Relaxed surfaces of SClSc4C2 (R-3m)

Miller indices refer to the conventional cell with roughly a = 3.4 Å, c = 35.5 Å. A slab's termination, or an adsorbate's site, needn't be the most stable one. Unless it was free, the lattice is the bulk crystal's, which may come from another functional.

A (0001) slab (2 C, 1 Cl, 1 S and 4 Sc atoms), relaxed in r2SCAN with the first 3 atoms held:
8
Lattice="3.4463 0 0 -1.7231 2.9845 0 0 0 24.9846" pbc="T T F"
C 0 1.99 10.507
Sc 0 0 11.837
S 1.723 0.995 13.501
Cl 0 0 7.663
Sc 1.723 0.995 9.324
Sc 0 1.99 15.179
C 0 0 16.532
Sc 1.723 0.995 17.544

A (01-18) slab (10 C, 5 Cl, 5 S and 20 Sc atoms), relaxed in r2SCAN:
40
Lattice="3.4463 0 0 0 14.4846 0 0 0 25.4292" pbc="T T F"
Cl 1.723 5.619 7.488
S 1.723 12.884 7.481
Sc 0 3.309 7.666
C 1.723 2.008 7.827
Sc 0 10.893 7.763
Sc 0 0.29 7.936
C 1.723 9.326 7.88
Sc 0 7.891 7.995
Sc 1.723 1.713 10.038
C 0 0.289 10.203
Cl 0 3.991 10.202
C 0 7.608 10.218
Sc 1.723 9.265 10.158
S 0 11.229 10.223
Sc 1.723 13.153 10.297
Sc 1.723 6.196 10.471
Sc 0 0.076 12.461
Sc 0 7.605 12.624
Cl 1.723 2.323 12.715
C 1.723 5.98 12.714
S 1.723 9.565 12.715
C 1.723 13.149 12.715
Sc 0 11.524 12.805
Sc 0 4.569 12.969
Sc 1.723 12.934 14.958
Sc 1.723 5.977 15.132
Cl 0 0.654 15.227
C 0 4.356 15.226
S 0 7.901 15.206
C 0 11.521 15.211
Sc 1.723 9.865 15.272
Sc 1.723 2.932 15.392
Sc 0 11.239 17.434
Sc 0 4.355 17.493
C 1.723 9.803 17.55
C 1.723 2.638 17.602
Sc 0 8.237 17.666
Sc 0 1.337 17.763
S 1.723 6.246 17.948
Cl 1.723 13.511 17.942

A (0 1 -1 11) slab (20 C, 10 Cl, 10 S and 40 Sc atoms), relaxed in r2SCAN:
80
Lattice="3.4463 0 0 0 32.6324 0 0 0 25.9686" pbc="T T F"
Cl 0 13.827 7.415
Sc 1.723 15.713 8.053
Sc 0 32.108 8.055
C 1.723 0.88 8.193
C 0 17.214 8.221
Sc 0 2.448 8.338
Sc 1.723 18.722 8.327
S 1.723 4.415 8.363
S 0 20.735 8.384
Sc 0 6.188 9.104
Sc 1.723 22.501 9.122
C 1.723 7.881 9.244
Sc 0 9.2 9.255
C 0 24.198 9.267
Sc 1.723 25.515 9.283
Cl 1.723 11.411 9.522
Cl 0 27.745 9.505
Sc 0 13.659 10.123
C 1.723 15.106 10.227
Sc 1.723 29.96 10.179
C 0 31.416 10.194
Sc 1.723 0.426 10.425
Sc 0 16.754 10.414
S 0 2.353 10.819
S 1.723 18.674 10.829
Sc 1.723 4.23 11.209
Sc 0 20.546 11.229
C 0 5.84 11.355
Sc 1.723 7.27 11.385
C 1.723 22.156 11.376
Sc 0 23.589 11.406
Cl 0 9.464 11.861
Cl 1.723 25.786 11.882
Sc 1.723 11.645 12.36
C 0 13.069 12.354
Sc 0 27.957 12.383
C 1.723 29.389 12.368
Sc 1.723 14.695 12.525
Sc 0 31.006 12.553
S 1.723 0.302 12.984
S 0 16.618 12.984
Sc 0 2.231 13.416
Sc 1.723 18.542 13.443
C 1.723 3.848 13.6
Sc 0 5.28 13.586
C 0 20.168 13.615
Sc 1.723 21.592 13.608
Cl 1.723 7.451 14.087
Cl 0 23.773 14.108
Sc 0 9.648 14.562
C 1.723 11.081 14.593
Sc 1.723 25.967 14.583
C 0 27.397 14.614
Sc 0 12.691 14.74
Sc 1.723 29.007 14.76
S 1.723 14.563 15.139
S 0 30.884 15.149
Sc 1.723 0.179 15.543
Sc 0 16.483 15.555
C 1.723 18.131 15.742
C 0 1.821 15.775
Sc 1.723 3.277 15.789
Sc 0 19.578 15.846
Cl 1.723 21.826 16.447
Cl 0 5.492 16.463
Sc 1.723 7.722 16.686
C 0 9.038 16.702
Sc 0 24.037 16.713
C 1.723 25.356 16.724
Sc 1.723 10.736 16.847
Sc 0 27.049 16.865
S 0 12.501 17.585
Sc 1.723 14.514 17.641
S 1.723 28.822 17.605
Sc 0 30.789 17.631
C 0 16.023 17.747
C 1.723 32.357 17.775
Sc 0 1.129 17.913
Sc 1.723 17.524 17.915
Cl 0 19.41 18.553

A (01-12) slab (8 C, 4 Cl, 4 S and 16 Sc atoms), relaxed in r2SCAN:
32
Lattice="3.4463 0 0 0 12.2646 0 0 0 28.3163" pbc="T T F"
Sc 0 3.852 7.688
C 1.723 2.779 8.376
Sc 0 1.295 9.191
S 1.723 11.686 9.524
Cl 0 5.525 9.63
Sc 1.723 3.549 10.469
Sc 0 10.002 10.57
C 0 2.275 11.235
C 1.723 8.638 11.304
Sc 0 7.355 11.936
Sc 1.723 0.851 11.989
Cl 1.723 5.175 12.668
S 0 11.314 12.684
Sc 0 3.026 13.386
Sc 1.723 9.48 13.403
C 0 8.012 14.149
C 1.723 1.832 14.168
Sc 0 0.364 14.913
Sc 1.723 6.818 14.93
Cl 0 4.669 15.648
S 1.723 10.794 15.633
Sc 0 8.993 16.327
Sc 1.723 2.489 16.38
C 0 1.206 17.013
C 1.723 7.569 17.082
Sc 1.723 12.106 17.747
Sc 0 6.295 17.848
Cl 1.723 4.319 18.686
S 0 10.422 18.792
Sc 1.723 8.549 19.126
C 0 7.065 19.94
Sc 1.723 5.992 20.628

A (0001) slab (4 C, 2 Cl, 2 S and 8 Sc atoms), relaxed in r2SCAN:
16
Lattice="3.4463 0 0 0 5.9691 0 0 0 27.0021" pbc="T T F"
Cl 0 5.863 7.628
Sc 1.723 0.921 9.418
Sc 0 4.047 9.492
C 0 1.994 10.468
C 1.723 4.97 10.549
Sc 1.723 2.967 11.807
Sc 0 0.011 11.86
S 1.723 0.995 13.501
S 0 3.979 13.501
Sc 0 1.979 15.142
Sc 1.723 4.991 15.195
C 1.723 2.989 16.453
C 0 5.964 16.534
Sc 0 3.912 17.51
Sc 1.723 1.069 17.584
Cl 0 2.096 19.374

A (0 1 -1 11) slab (10 C, 5 Cl, 5 S and 20 Sc atoms), relaxed in r2SCAN with the first 14 atoms held:
40
Lattice="3.4463 0 0 1.7231 16.3162 0 0 0 25.3938" pbc="T T F"
S 3.446 2.304 10.771
Sc 1.723 4.205 11.149
C 3.446 5.859 11.303
Sc 1.723 7.298 11.262
Cl 3.446 9.461 11.877
Sc 1.723 11.625 12.493
C 3.446 13.063 12.452
Sc 1.723 14.717 12.606
S 1.723 0.302 12.984
Sc 3.446 2.204 13.362
C 1.723 3.857 13.516
Sc 3.446 5.296 13.476
Cl 1.723 7.459 14.091
C 1.723 11.062 14.666
Cl 3.446 13.739 7.477
Sc 1.723 15.626 8.079
C 1.723 0.823 8.207
Sc 3.446 2.332 8.279
S 1.723 4.372 8.325
Sc 3.446 6.168 9.025
C 1.723 7.889 9.152
Sc 3.446 9.208 9.201
Cl 1.723 11.4 9.593
Sc 3.446 13.616 10.212
C 1.723 15.066 10.27
Sc 1.723 0.391 10.411
Sc 3.446 9.63 14.62
Sc 3.446 12.686 14.83
S 1.723 14.574 15.188
Sc 1.723 0.19 15.545
C 3.446 1.837 15.74
Sc 1.723 3.295 15.722
Cl 3.446 5.476 16.424
Sc 1.723 7.695 16.708
C 3.446 9.014 16.754
Sc 1.723 10.708 16.914
S 3.446 12.506 17.644
Sc 1.723 14.494 17.663
C 3.446 16.069 17.785
Sc 3.446 1.162 17.895

A (01-15) slab (16 C, 8 Cl, 8 S and 32 Sc atoms), relaxed in r2SCAN:
64
Lattice="3.4463 0 0 0 26.169 0 0 0 25.9418" pbc="T T F"
Cl 0 16.531 7.404
Sc 0 1.364 7.765
Sc 1.723 14.575 7.88
C 1.723 0.148 8.238
C 0 13.269 8.333
S 0 9.718 8.613
S 1.723 22.758 8.597
Sc 1.723 11.651 8.713
Sc 0 24.672 8.686
Sc 1.723 7.817 9.221
Sc 0 20.873 9.227
C 0 6.313 9.612
C 1.723 19.369 9.627
Sc 1.723 4.916 9.934
Sc 0 17.969 9.909
Cl 0 2.614 10.113
Cl 1.723 15.655 10.274
Sc 1.723 0.343 10.444
Sc 0 13.435 10.52
C 0 25.131 10.91
C 1.723 12.057 10.957
Sc 0 10.484 11.346
Sc 1.723 23.562 11.31
S 1.723 8.581 11.596
S 0 21.652 11.594
Sc 0 6.635 11.858
Sc 1.723 19.698 11.866
C 1.723 5.034 12.24
C 0 18.105 12.26
Sc 0 3.695 12.708
Sc 1.723 16.779 12.77
Cl 1.723 1.451 12.923
Cl 0 14.507 13.019
Sc 1.723 12.263 13.233
Sc 0 25.348 13.172
C 0 10.923 13.702
C 1.723 24.021 13.682
Sc 1.723 9.323 14.084
Sc 0 22.429 14.076
S 0 7.376 14.346
S 1.723 20.474 14.348
Sc 1.723 5.473 14.595
Sc 0 18.565 14.632
C 0 3.901 14.984
C 1.723 16.996 15.032
Sc 1.723 2.522 15.422
Sc 0 15.615 15.497
Cl 0 0.303 15.668
Cl 1.723 13.344 15.829
Sc 0 11.042 16.007
Sc 1.723 24.158 16.032
C 1.723 9.644 16.33
C 0 22.757 16.315
Sc 0 8.141 16.721
Sc 1.723 21.254 16.715
Sc 0 4.306 17.229
S 1.723 6.239 17.329
Sc 1.723 17.454 17.256
S 0 19.368 17.345
C 1.723 2.689 17.609
C 0 15.81 17.704
Sc 0 1.383 18.062
Sc 1.723 14.594 18.177
Cl 1.723 25.596 18.538

A (01-15) slab (8 C, 4 Cl, 4 S and 16 Sc atoms), relaxed in r2SCAN with the first 12 atoms held:
32
Lattice="3.4463 0 0 1.7231 13.0845 0 0 0 25.7887" pbc="T T F"
C 1.723 12.071 10.888
Sc 3.446 10.463 11.303
S 1.723 8.546 11.591
Sc 3.446 6.629 11.878
C 1.723 5.021 12.293
Sc 3.446 3.681 12.818
Cl 1.723 1.437 12.971
Sc 1.723 12.277 13.124
C 3.446 10.937 13.649
Sc 1.723 9.329 14.064
S 3.446 7.411 14.351
Sc 1.723 5.494 14.639
Cl 1.723 3.451 7.379
Sc 3.446 1.496 7.834
C 1.723 0.181 8.274
S 3.446 9.694 8.596
Sc 1.723 11.644 8.657
Sc 1.723 7.788 9.223
C 3.446 6.287 9.636
Sc 1.723 4.884 9.935
Cl 3.446 2.578 10.247
Sc 1.723 0.354 10.456
C 3.446 3.921 15.052
Sc 1.723 2.537 15.509
Cl 3.446 0.29 15.797
Sc 3.446 11.087 15.947
C 1.723 9.694 16.299
Sc 3.446 8.201 16.718
Sc 3.446 4.383 17.269
S 1.723 6.303 17.348
C 1.723 2.734 17.712
Sc 3.446 1.515 18.178

A (10-17) slab (8 C, 4 Cl, 4 S and 16 Sc atoms), relaxed in r2SCAN with the first 13 atoms held:
32
Lattice="3.4463 0 0 -1.7231 13.9627 0 0 0 26.684" pbc="T T F"
C 0 4.58 11.418
Sc 1.723 10.467 11.474
S 1.723 1.489 12.049
Sc 0 6.473 12.624
C 1.723 12.36 12.679
Sc 1.723 3.923 12.943
Cl 0 9.214 13.342
Sc 0 0.542 13.741
C 1.723 6.068 14.005
Sc 0 11.955 14.06
S 0 2.977 14.635
Sc 1.723 7.962 15.211
C 0 13.849 15.266
Sc 0 3.434 7.605
C 1.723 3.267 8.847
Sc 1.723 11.606 8.847
S 0 0.005 9.29
Sc 1.723 5.074 10.105
C 0 11.043 10.069
Sc 0 2.433 10.368
Cl 1.723 7.617 10.788
Sc 0 13.088 11.122
Sc 0 5.339 15.561
Cl 1.723 10.768 15.807
Sc 1.723 2.031 16.323
C 0 7.388 16.612
Sc 1.723 13.304 16.65
S 1.723 4.479 17.383
C 0 1.249 17.799
Sc 1.723 6.828 17.833
Cl 0 12.394 18.586
Sc 1.723 0.876 19.004

A (10-11) slab (8 C, 4 Cl, 4 S and 16 Sc atoms), relaxed in r2SCAN with the first 13 atoms held:
32
Lattice="3.4463 0 0 -1.7231 12.143 0 0 0 27.459" pbc="T T F"
C 0 3.31 11.501
Sc 1.723 10.811 11.883
Cl 1.723 6.438 12.242
Sc 1.723 2.066 12.602
C 0 9.567 12.983
Sc 0 4.509 13.399
S 0 0.489 13.729
Sc 1.723 8.612 14.06
C 1.723 3.554 14.476
Sc 0 11.055 14.857
Cl 0 6.683 15.217
Sc 0 2.31 15.576
C 1.723 9.811 15.958
Sc 0 4.017 7.645
S 1.723 12.001 7.699
C 1.723 3.156 8.553
Sc 0 10.671 8.938
Cl 0 6.062 9.183
Sc 0 1.701 9.455
C 1.723 9.478 10.108
Sc 1.723 4.292 10.441
S 1.723 0.292 10.744
Sc 0 8.406 10.965
Sc 1.723 4.802 16.346
S 1.723 0.737 16.848
Sc 0 8.756 16.988
C 0 3.704 17.391
Sc 1.723 11.205 17.772
Cl 1.723 7.012 18.253
Sc 1.723 2.738 18.362
C 0 9.951 18.867
Sc 1.723 9.061 19.788

A (10-14) slab (8 C, 4 Cl, 4 S and 16 Sc atoms), relaxed in r2SCAN:
32
Lattice="3.4463 0 0 0 12.7396 0 0 0 26.1463" pbc="T T F"
Sc 0 8.646 7.744
Sc 0 2.026 7.787
S 0 10.875 8.643
Cl 0 4.383 8.809
C 1.723 7.853 8.839
C 1.723 1.416 8.89
Sc 0 7.019 10.103
Sc 0 0.309 10.172
Sc 1.723 9.673 10.252
Sc 1.723 2.968 10.436
C 0 8.654 11.63
S 1.723 11.819 11.629
C 0 2.211 11.701
Cl 1.723 5.455 11.658
Sc 1.723 7.985 12.887
Sc 1.723 1.27 13.026
Sc 0 10.537 13.12
Sc 0 3.823 13.259
C 1.723 9.596 14.446
C 1.723 3.153 14.517
Cl 0 6.352 14.489
S 0 12.728 14.517
Sc 0 8.84 15.71
Sc 0 2.134 15.894
Sc 1.723 4.788 16.043
Sc 1.723 11.498 15.974
C 0 3.954 17.307
Cl 1.723 7.424 17.337
C 0 10.391 17.256
S 1.723 0.933 17.504
Sc 1.723 3.161 18.402
Sc 1.723 9.781 18.359

A (1 0 -1 10) slab (10 C, 5 Cl, 5 S and 20 Sc atoms), relaxed in r2SCAN with the first 22 atoms held:
40
Lattice="3.4463 0 0 0 15.6663 0 0 0 29.245" pbc="T T F"
Sc 1.723 15.013 11.837
Sc 0 6.906 12.061
S 1.723 1.895 12.317
Cl 0 9.728 12.317
Sc 0 12.55 12.573
Sc 1.723 4.444 12.797
C 0 14.617 13.45
C 1.723 6.735 13.49
Sc 0 1.242 14.142
Sc 1.723 8.802 14.367
S 0 3.791 14.622
Cl 1.723 11.624 14.622
Sc 1.723 14.446 14.878
Sc 0 6.339 15.103
C 1.723 0.846 15.755
C 0 8.63 15.795
Sc 1.723 3.137 16.448
Sc 0 10.697 16.672
S 1.723 5.686 16.928
Cl 0 13.519 16.928
Sc 0 0.675 17.184
Sc 1.723 8.235 17.408
Sc 0 3.076 7.611
C 1.723 3.089 8.876
Sc 1.723 5.047 9.795
Sc 0 13.226 9.795
S 0 15.616 9.861
Sc 0 2.504 10.501
C 1.723 12.882 11.093
C 0 4.832 11.2
C 0 2.803 18.007
C 1.723 10.362 18.146
Sc 0 5.058 18.74
Cl 1.723 15.609 19.089
S 0 7.651 19.366
Sc 0 10.031 19.443
Sc 1.723 2.455 19.492
C 1.723 4.538 20.321
Cl 0 1.909 21.573
Sc 0 4.366 21.571
